Relaxed point defects in Sr2LiCu3Se4 (Pmn21)

Each is one defect in a periodic cell, named by the atoms that it adds and removes. Nearby atoms may have rearranged, and its site needn't be the most stable one. Unless it was free, the lattice is the bulk crystal's, which may come from another functional.

One interstitial H atom (Cu18HLi6Se24Sr12, charge +1), loosely relaxed in r2SCAN+rVV10:
61
Lattice="0 9.5749 0 0 0 10.4749 12.1696 0 0" pbc="T T T"
Se 8.131 0.742 0.236
Se 12.164 0.742 0.238
Se 4.061 0.723 0.259
Cu 4.057 7.833 0.442
Cu 0.034 7.857 0.425
Cu 8.078 7.854 0.423
Li 2.036 1.921 0.944
Li 6.085 1.918 0.943
Li 10.146 1.933 0.967
Se 10.143 7.556 1.826
Sr 0.041 4.865 1.948
Se 2.031 7.41 1.891
Se 6.082 7.4 1.888
Sr 4.049 4.849 1.952
Sr 8.063 4.865 1.953
Sr 0.05 0.04 3.258
Sr 4.075 0.021 3.276
Sr 8.048 0.04 3.255
Se 2.03 2.577 3.363
Se 6.082 2.582 3.36
Se 10.142 2.624 3.423
H 10.14 5.267 3.376
Cu 10.142 6.553 4.108
Cu 2.055 6.691 4.284
Cu 6.067 6.692 4.282
Cu 0.02 3.056 4.803
Cu 4.058 3.059 4.779
Cu 8.094 3.055 4.802
Se 4.06 5.503 4.935
Se 0.059 5.499 4.973
Se 8.057 5.496 4.97
Se 10.141 8.724 5.385
Se 2.037 8.867 5.498
Se 6.076 8.867 5.495
Cu 10.139 1.694 5.667
Cu 2.041 1.757 5.687
Cu 6.072 1.755 5.684
Li 0.04 7.659 6.199
Li 4.059 7.659 6.187
Li 8.074 7.658 6.198
Se 8.132 2.146 7.122
Se 4.059 2.187 7.13
Se 12.149 2.151 7.122
Sr 2.062 4.714 7.231
Sr 6.056 4.719 7.226
Sr 10.128 4.718 7.227
Sr 10.137 9.536 8.508
Sr 2.05 9.571 8.525
Sr 6.082 9.563 8.517
Se 0.001 6.988 8.604
Se 4.059 6.994 8.601
Se 8.122 6.99 8.602
Cu 4.051 2.894 9.509
Cu 8.116 2.91 9.491
Cu 12.155 2.911 9.493
Cu 2.04 6.517 10.024
Cu 6.075 6.515 10.02
Cu 10.145 6.524 10.048
Se 2.023 4.068 10.17
Se 6.083 4.066 10.171
Se 10.139 4.092 10.204
